Relaxed point defects in AlGaB2O6 (R-3)

Each is one defect in a periodic cell, named by the atoms that it adds and removes. Nearby atoms may have rearranged, and its site needn't be the most stable one. Unless it was free, the lattice is the bulk crystal's, which may come from another functional.

One interstitial Cl atom (Al11B22ClGa11O66, charge -1), relaxed in r2SCAN+rVV10:
111
Lattice="-2.2564 -1.3027 9.2761 -9.0257 2.6055 -4.638 2.2564 -9.1192 -4.638" pbc="T T T"
Ga -6.787 -3.917 -6.907
O -2.96 -7.72 -5.708
B -6.726 -6.501 -5.748
B -2.351 -6.489 -5.669
O -5.352 -6.433 -5.74
O -7.485 -5.343 -5.745
O -3.024 -5.309 -5.733
O -5.22 -3.808 -5.728
O -7.666 -2.557 -5.728
Al 2.238 -9.125 -4.567
Al -4.528 -5.184 -4.598
Al -6.793 -1.291 -4.597
B -4.512 -7.802 -3.474
O -3.862 -6.589 -3.473
O -6.064 -5.085 -3.497
O -8.167 -3.963 -3.466
B -6.786 -3.916 -3.482
O -3.624 -3.923 -3.51
B -2.246 -3.898 -3.521
O -6.152 -2.697 -3.493
O -8.33 -1.184 -3.477
O -3.897 -1.181 -3.481
O -5.948 -0.022 -3.465
O -8.378 1.2 -3.47
O 0.702 -9.007 -3.408
O -1.409 -7.852 -3.441
B -0.032 -7.85 -3.406
O 0.63 -6.632 -3.411
O -1.539 -5.075 -3.427
Ga -6.807 -6.546 -2.312
Ga -2.277 -6.51 -2.269
Ga -9.026 -2.624 -2.295
Ga -4.522 -2.585 -2.334
Ga -6.796 1.302 -2.28
O -0.942 -8.875 -1.168
B -4.546 -5.204 -1.155
O -3.164 -5.173 -1.161
O -5.298 -4.051 -1.232
O -2.897 -2.494 -1.19
O -9.536 1.379 -1.165
O -3.063 -7.924 -1.082
O -5.201 -6.418 -1.106
O -0.679 -6.377 -1.061
B -9.022 -5.225 -1.068
O -7.651 -5.197 -1.111
B -0.014 -5.18 -1.094
O -0.733 -4.005 -1.125
O -7.435 -2.536 -1.116
B -6.769 -1.329 -1.105
O -5.4 -1.277 -1.085
O -7.495 -0.163 -1.102
B -2.275 -1.275 -1.04
O -0.888 -1.289 -0.983
O -3.02 -0.116 -0.951
Al -4.564 -7.812 0.041
Al -0.009 -7.804 0.021
Al -6.771 -3.927 0.002
Al -2.284 -3.888 -0.042
Al -9.001 -0.053 0.011
Al -4.537 -0.012 0.077
O -3.925 -3.825 0.793
B -4.538 -2.626 1.032
O 0.694 -9.226 1.054
O -1.395 -2.651 1.146
O -5.917 -2.648 1.135
O -8.337 -1.433 1.141
O -8.132 1.265 1.147
O -6.07 -7.678 1.178
O -1.561 -7.648 1.216
O -8.165 -6.553 1.183
B -6.79 -6.509 1.173
O -3.661 -6.543 1.174
B -2.284 -6.481 1.166
O -6.134 -5.3 1.155
O -1.643 -5.262 1.155
O -8.305 -3.811 1.162
B -9.011 -2.63 1.173
B -0.024 -2.61 1.157
O -3.87 -1.427 1.158
O -6.053 0.136 1.177
Ga -4.497 -5.162 2.304
Ga -6.77 -1.304 2.345
Ga -2.257 -1.363 2.407
Ga -2.401 -8.901 2.543
O -3.227 -3.339 2.865
B -2.278 -4.165 3.34
O -2.86 -5.384 3.548
B -6.833 -3.903 3.529
O -5.467 -3.895 3.482
O -0.926 -3.919 3.517
O -7.529 -2.721 3.522
O -5.132 -1.203 3.481
B -9.051 0.004 3.543
O -7.672 0.037 3.529
B -4.54 0.06 3.521
O -0.682 -9.014 3.612
O -0.713 -6.663 3.573
O -9.694 -1.213 3.558
O -9.759 1.186 3.585
O -3.227 -7.767 3.694
O -2.624 -1.85 4.231
Al -4.299 -2.716 4.272
Al -2.24 -6.552 4.775
B -2.058 -1.405 5.43
O -3.802 -4.013 5.641
O -1.359 -5.27 5.84
B -6.816 -1.302 5.816
O -6.188 -0.062 5.836
O -1.332 -2.504 5.955
Cl -3.856 -1.424 6.127
Ga -2.24 -3.878 6.987

One interstitial Cl atom (Al11B22ClGa11O66, charge +1), loosely relaxed in r2SCAN+rVV10:
111
Lattice="-2.2564 -1.3027 9.2761 -9.0257 2.6055 -4.638 2.2564 -9.1192 -4.638" pbc="T T T"
Cl -5.614 -5.675 -7.178
Ga -6.869 -3.766 -6.754
O -2.964 -7.703 -5.786
B -2.303 -6.487 -5.757
O -3.044 -5.328 -5.719
O -7.727 -2.508 -5.685
O -7.634 -5.291 -5.616
O -5.207 -3.734 -5.562
B -6.941 -6.475 -5.518
O -5.558 -6.385 -5.344
Al -6.772 -1.29 -4.615
Al -4.523 -5.141 -4.464
O 0.798 -8.982 -3.553
O -8.33 1.183 -3.634
O -1.333 -7.852 -3.506
B -4.522 -7.825 -3.472
B 0.052 -7.824 -3.503
O 0.71 -6.608 -3.457
O -1.536 -5.089 -3.479
O -8.197 -3.907 -3.468
B -2.244 -3.905 -3.463
O -8.308 -1.165 -3.495
O -3.772 -1.23 -3.501
O -5.841 -0.065 -3.535
O -3.892 -6.596 -3.383
B -6.822 -3.866 -3.405
O -3.619 -3.937 -3.412
O -6.158 -2.659 -3.426
O -6.073 -5.02 -3.347
Ga -6.844 -6.515 -2.388
Ga -6.692 1.234 -2.445
Ga -2.251 -6.517 -2.311
Ga -4.538 -2.598 -2.282
O -7.672 -5.091 -1.228
B -2.291 -1.319 -1.153
O -0.911 -1.292 -1.205
O -7.499 -0.083 -1.173
O -0.876 -9.083 -1.142
O -2.958 -7.966 -1.148
O -0.712 -6.39 -1.101
O -3.214 -5.216 -1.083
B -0.082 -5.172 -1.075
O -5.259 -4.011 -1.08
O -0.786 -4.004 -1.116
O -7.445 -2.474 -1.089
O -2.948 -2.521 -1.114
B -6.78 -1.268 -1.127
O -5.404 -1.235 -1.126
O -2.99 -0.133 -1.133
O -9.715 1.405 -1.111
B -4.572 -5.181 -1.024
O -5.352 -6.407 -0.889
Al -4.371 -7.948 0
Al -6.791 -3.866 0.029
Al -2.295 -3.898 0.031
Al -9.031 -0.012 -0.01
Al -4.511 0.015 0.008
Al -0.091 -7.781 0.056
O -7.807 -6.607 0.463
B -6.279 -6.507 0.5
O -5.839 -7.76 0.992
O 0.622 -9.221 1.105
O -6.032 -5.261 1.101
B -9.027 -2.62 1.146
O -5.886 -2.629 1.148
O -1.376 -2.622 1.125
B -0.001 -2.605 1.097
O -8.372 -1.411 1.114
O -3.854 -1.377 1.136
O -6.04 0.137 1.119
O -1.559 -7.675 1.164
O -3.629 -6.565 1.162
B -2.268 -6.489 1.172
O -1.615 -5.28 1.153
O -8.306 -3.809 1.196
O -3.786 -3.762 1.161
B -4.507 -2.593 1.152
O -8.153 1.234 1.167
Ga -2.263 -9.118 2.342
Ga -0.018 -5.183 2.345
Ga -6.754 -1.319 2.305
Ga -2.246 -1.29 2.298
Ga -4.535 -5.209 2.355
O -9.744 1.083 3.297
O -0.66 -9.015 3.449
B -8.981 -0.049 3.402
O -3.178 -7.774 3.531
B -0.018 -7.784 3.474
O -0.753 -6.627 3.531
O -2.925 -5.119 3.522
O -5.394 -3.865 3.531
B -2.27 -3.904 3.503
O -0.891 -3.862 3.503
O -7.496 -2.709 3.523
O -2.985 -2.731 3.489
O -9.659 -1.247 3.467
O -5.162 -1.229 3.5
O -7.603 0.005 3.456
B -4.495 -0.033 3.48
B -6.768 -3.872 3.585
Al -4.493 -2.62 4.632
Al -2.271 -6.517 4.65
O -1.556 -2.497 5.713
B -2.279 -1.327 5.732
O -1.377 -5.273 5.787
O -3.843 -4.007 5.773
B -6.719 -1.359 5.764
O -3.647 -1.348 5.757
O -6.048 -0.161 5.778
Ga -2.248 -3.921 6.925
Al -2.255 -1.38 9.069

One interstitial Cl atom (Al11B22ClGa11O66, charge +3), relaxed in r2SCAN+rVV10:
111
Lattice="-2.2564 -1.3027 9.2761 -9.0257 2.6055 -4.638 2.2564 -9.1192 -4.638" pbc="T T T"
Ga -6.743 -3.506 -6.994
Cl -6.533 -5.792 -6.727
O -5.283 -6.276 -5.931
O -2.93 -7.687 -5.792
B -2.265 -6.473 -5.773
O -5.179 -3.755 -5.767
O -7.671 -2.55 -5.707
O -7.578 -5.566 -5.297
B -7.716 -6.836 -4.82
Al -4.451 -5.087 -4.57
Al -6.753 -1.282 -4.617
B -4.519 -7.787 -3.561
O -5.841 -0.056 -3.551
O 0.733 -8.972 -3.538
O -1.359 -7.829 -3.521
B 0.011 -7.79 -3.522
O -3.872 -6.569 -3.55
O 0.715 -6.593 -3.483
O -6.025 -5.062 -3.461
O -1.507 -5.072 -3.495
O -8.168 -3.959 -3.472
B -6.778 -3.9 -3.47
O -3.602 -3.91 -3.474
B -2.221 -3.892 -3.49
O -6.123 -2.693 -3.502
O -8.29 -1.161 -3.501
B -9.009 0.008 -3.502
O -8.344 1.226 -3.522
Ga -2.274 -6.496 -2.362
Ga -6.675 1.212 -2.411
Ga -9.022 -2.592 -2.307
Ga -4.511 -2.586 -2.31
Ga -6.632 -6.493 -2.223
O -0.658 -6.392 -1.171
B -9.007 -5.213 -1.162
O -7.622 -5.18 -1.151
B -6.758 -1.28 -1.156
O -0.888 -1.289 -1.167
O -5.386 -1.232 -1.154
O -7.486 -0.096 -1.17
O -0.852 -9.054 -1.116
O -2.939 -7.934 -1.15
O -5.102 -6.419 -1.102
B -4.46 -5.191 -1.115
O -3.095 -5.163 -1.134
B -0.03 -5.176 -1.115
O -5.205 -4.035 -1.135
O -0.727 -4.014 -1.109
O -7.409 -2.492 -1.149
O -2.921 -2.513 -1.125
B -2.272 -1.31 -1.148
O -2.977 -0.125 -1.131
O -9.793 1.252 -0.99
Al -4.436 -7.839 -0.016
Al -0.222 -7.629 0.048
Al -6.714 -3.875 -0.049
Al -2.261 -3.892 0.009
Al -8.988 -0.086 -0.008
Al -4.517 0.025 -0.018
O -8.025 -6.637 0.889
B -6.615 -6.539 1.012
O -8.241 -3.709 1.037
O -8.165 1.326 1.046
O 0.669 -9.357 1.058
O -5.957 -7.719 1.103
O -3.65 -6.529 1.147
O -6.092 -5.295 1.106
O -1.592 -5.292 1.135
O -3.778 -3.758 1.134
O -5.881 -2.63 1.115
B -4.51 -2.593 1.116
O -1.361 -2.627 1.14
B -8.997 -2.544 1.068
O -8.337 -1.356 1.123
O -3.869 -1.368 1.115
O -6.051 0.167 1.106
O -1.584 -7.671 1.192
B -2.292 -6.472 1.183
Ga -4.498 -5.177 2.328
Ga -6.722 -1.282 2.306
Ga -2.317 -1.35 2.257
Ga -2.294 -9.117 2.354
O -0.621 -9.045 3.428
O -9.712 1.154 3.407
O -3.14 -7.768 3.521
O -0.706 -6.656 3.511
O -5.225 -6.592 3.522
O -2.902 -5.121 3.504
B -6.751 -3.857 3.506
O -5.384 -3.852 3.497
B -2.249 -3.912 3.506
O -0.868 -3.901 3.516
O -7.498 -2.708 3.471
O -2.977 -2.74 3.498
O -9.658 -1.217 3.504
O -5.136 -1.208 3.493
B -8.981 -0.021 3.452
B -4.491 0.002 3.493
O -7.609 0.053 3.461
Al -2.25 -6.502 4.62
Al -4.508 -2.626 4.626
O -6.027 -2.499 5.749
B -6.717 -1.32 5.737
O -1.332 -5.277 5.785
O -3.823 -3.996 5.768
O -1.548 -2.575 5.803
B -2.327 -1.479 5.838
O -3.66 -1.372 5.799
O -6.074 -0.106 5.754
Ga -2.249 -3.967 6.974
Al -2.24 -1.373 9.105

One interstitial Cl atom (Al11B22ClGa11O66, atomic moments summing to 0.9 μB), loosely relaxed in r2SCAN+rVV10:
111
Lattice="-2.2564 -1.3027 9.2761 -9.0257 2.6055 -4.638 2.2564 -9.1192 -4.638" pbc="T T T"
Cl -6.126 -5.579 -7.316
Ga -6.868 -3.654 -6.792
O -2.91 -7.719 -5.745
B -2.27 -6.499 -5.743
O -3.004 -5.334 -5.727
O -7.72 -2.493 -5.662
B -6.779 -6.5 -5.598
O -5.182 -3.771 -5.629
O -7.531 -5.329 -5.464
O -5.37 -6.597 -5.395
Al -6.765 -1.272 -4.569
Al -4.511 -5.201 -4.528
O -8.33 1.206 -3.607
B -4.514 -7.825 -3.465
O -1.377 -7.848 -3.495
B 0.003 -7.817 -3.522
O 0.652 -6.593 -3.475
O -1.533 -5.079 -3.479
O -8.182 -3.889 -3.495
B -2.254 -3.906 -3.472
O -8.308 -1.152 -3.473
O -3.797 -1.195 -3.498
O -5.878 -0.033 -3.466
O -3.856 -6.61 -3.399
O -6.042 -5.04 -3.404
B -6.802 -3.89 -3.443
O -3.627 -3.945 -3.445
O -6.142 -2.673 -3.442
Ga -6.781 -6.522 -2.344
Ga -2.249 -6.519 -2.293
Ga -9.032 -2.577 -2.3
Ga -4.534 -2.607 -2.29
Ga -6.749 1.302 -2.275
O -7.667 -5.006 -1.352
B -2.289 -1.309 -1.152
O -0.908 -1.284 -1.202
O -2.997 -0.132 -1.152
O -0.873 -9.075 -1.131
O -2.967 -7.963 -1.116
O -5.202 -6.437 -1.065
O -0.679 -6.409 -1.098
B -4.524 -5.223 -1.09
O -3.151 -5.187 -1.093
B -0.077 -5.18 -1.058
O -5.232 -4.04 -1.09
O -0.778 -4.012 -1.108
O -7.434 -2.486 -1.089
O -2.941 -2.514 -1.114
B -6.77 -1.286 -1.108
O -5.396 -1.255 -1.11
O -7.497 -0.117 -1.13
O -9.675 1.397 -1.132
Al -4.459 -7.872 0.001
Al -6.771 -3.892 -0.013
Al -2.289 -3.892 0.029
Al -9.03 0.006 0.003
Al -4.51 0.003 0.019
Al -0.047 -7.814 0.077
O -7.729 -6.533 0.157
B -6.532 -6.527 0.852
O -1.574 0.111 1.029
O -5.925 -7.728 1.147
O -6.062 -5.276 1.148
B -9.02 -2.597 1.123
O -5.893 -2.648 1.149
O -1.374 -2.618 1.128
B 0.003 -2.586 1.115
O -8.37 -1.394 1.129
O -3.864 -1.388 1.144
O -6.038 0.125 1.138
O 0.624 -9.242 1.156
O -1.551 -7.669 1.158
O -3.635 -6.551 1.157
B -2.268 -6.489 1.158
O -1.614 -5.278 1.153
O -8.301 -3.785 1.15
O -3.79 -3.769 1.163
B -4.514 -2.601 1.154
O -8.143 1.21 1.208
Ga -2.271 -9.115 2.32
Ga -6.748 -1.317 2.322
Ga -2.242 -1.282 2.312
Ga -4.514 -5.207 2.362
O -9.755 1.018 3.231
O -0.665 -8.992 3.436
B -0.008 -7.763 3.426
B -8.989 -0.08 3.409
O -3.149 -7.767 3.524
O -0.753 -6.612 3.52
O -2.917 -5.112 3.531
O -5.387 -3.864 3.536
B -2.262 -3.897 3.51
O -0.884 -3.862 3.509
O -7.5 -2.73 3.532
O -2.986 -2.73 3.49
O -9.662 -1.279 3.487
O -5.157 -1.225 3.507
O -7.616 -0.013 3.515
B -4.5 -0.017 3.506
B -6.763 -3.894 3.58
Al -4.507 -2.609 4.642
Al -2.269 -6.517 4.653
O -1.575 -2.517 5.696
B -2.276 -1.331 5.747
O -1.37 -5.269 5.788
O -3.858 -4.001 5.781
B -6.756 -1.319 5.791
O -3.652 -1.349 5.758
O -6.084 -0.118 5.778
Ga -2.251 -3.925 6.936
Al -2.225 -1.353 9.044

One interstitial Cl atom (Al11B22ClGa11O66, charge +2, atomic moments summing to 0.9 μB), loosely relaxed in r2SCAN+rVV10:
111
Lattice="-2.2564 -1.3027 9.2761 -9.0257 2.6055 -4.638 2.2564 -9.1192 -4.638" pbc="T T T"
Cl -5.596 -5.43 -7.29
Ga -6.956 -3.689 -6.757
O -2.948 -7.71 -5.768
B -2.292 -6.491 -5.754
O -3.04 -5.333 -5.734
B -6.919 -6.504 -5.594
O -7.596 -5.312 -5.631
O -5.231 -3.747 -5.559
O -7.752 -2.488 -5.633
O -5.5 -6.446 -5.53
Al -6.773 -1.274 -4.587
Al -4.503 -5.157 -4.49
O -8.323 1.246 -3.551
O 0.805 -8.972 -3.549
O -1.336 -7.857 -3.502
B -4.513 -7.829 -3.485
B 0.044 -7.822 -3.505
O 0.693 -6.597 -3.464
O -1.542 -5.094 -3.476
B -2.252 -3.91 -3.461
O -3.781 -1.236 -3.498
O -8.303 -1.135 -3.471
O -5.848 -0.056 -3.509
B -9.018 0.034 -3.499
O -3.892 -6.598 -3.405
O -6.07 -5.062 -3.401
O -8.184 -3.937 -3.443
B -6.807 -3.888 -3.42
O -3.627 -3.946 -3.421
O -6.156 -2.678 -3.428
Ga -6.849 -6.543 -2.431
Ga -6.69 1.221 -2.37
Ga -2.249 -6.521 -2.31
Ga -4.536 -2.602 -2.286
O -7.682 -5.118 -1.203
B -2.302 -1.326 -1.152
O -0.919 -1.307 -1.201
O -0.873 -9.086 -1.144
O -2.958 -7.969 -1.147
O -0.705 -6.399 -1.095
O -3.211 -5.219 -1.086
O -5.269 -4.018 -1.103
O -0.804 -4.002 -1.107
O -7.447 -2.49 -1.086
O -2.957 -2.527 -1.108
B -6.778 -1.284 -1.113
O -5.404 -1.246 -1.118
O -7.499 -0.104 -1.144
O -2.991 -0.137 -1.128
O -9.72 1.388 -1.114
B -4.562 -5.173 -1.034
B -0.108 -5.166 -1.045
O -5.348 -6.413 -0.886
Al -4.356 -7.976 0.019
Al -0.081 -7.801 0.048
Al -2.293 -3.892 0.039
Al -6.772 -3.84 0.043
Al -9.041 -0.029 -0.008
Al -4.507 0.007 0.015
O -7.771 -6.577 0.388
B -6.158 -6.486 0.443
O -5.846 -7.744 1.006
O 0.61 -9.231 1.105
O -5.995 -5.244 1.072
B -9.027 -2.611 1.148
O -1.364 -2.602 1.134
O -8.374 -1.404 1.129
O -3.852 -1.376 1.143
O -6.042 0.133 1.128
O -8.151 1.255 1.115
O -1.551 -7.682 1.163
O -3.622 -6.57 1.161
B -2.259 -6.495 1.17
O -1.607 -5.282 1.153
O -8.307 -3.803 1.194
O -3.782 -3.759 1.165
O -5.883 -2.624 1.156
B -4.503 -2.59 1.159
Ga -2.266 -9.124 2.34
Ga -0.019 -5.175 2.344
Ga -6.756 -1.318 2.318
Ga -2.261 -1.298 2.304
Ga -4.518 -5.204 2.363
O -9.753 1.09 3.304
B -8.989 -0.047 3.421
O -0.672 -9.021 3.461
O -3.171 -7.775 3.532
B -0.049 -7.787 3.473
O -0.757 -6.626 3.529
O -2.927 -5.12 3.527
O -5.408 -3.874 3.53
B -2.274 -3.905 3.51
O -0.894 -3.869 3.51
O -7.51 -2.716 3.532
O -2.991 -2.735 3.495
O -9.676 -1.235 3.503
O -5.166 -1.23 3.507
O -7.611 0.014 3.459
B -4.494 -0.036 3.481
B -6.78 -3.878 3.585
Al -4.503 -2.626 4.637
Al -2.283 -6.511 4.651
O -1.558 -2.503 5.723
B -2.29 -1.338 5.732
O -1.377 -5.277 5.801
O -3.851 -4.013 5.776
B -6.726 -1.365 5.782
O -3.656 -1.357 5.762
O -6.05 -0.169 5.793
Ga -2.258 -3.928 6.929
Al -2.29 -1.399 9.063
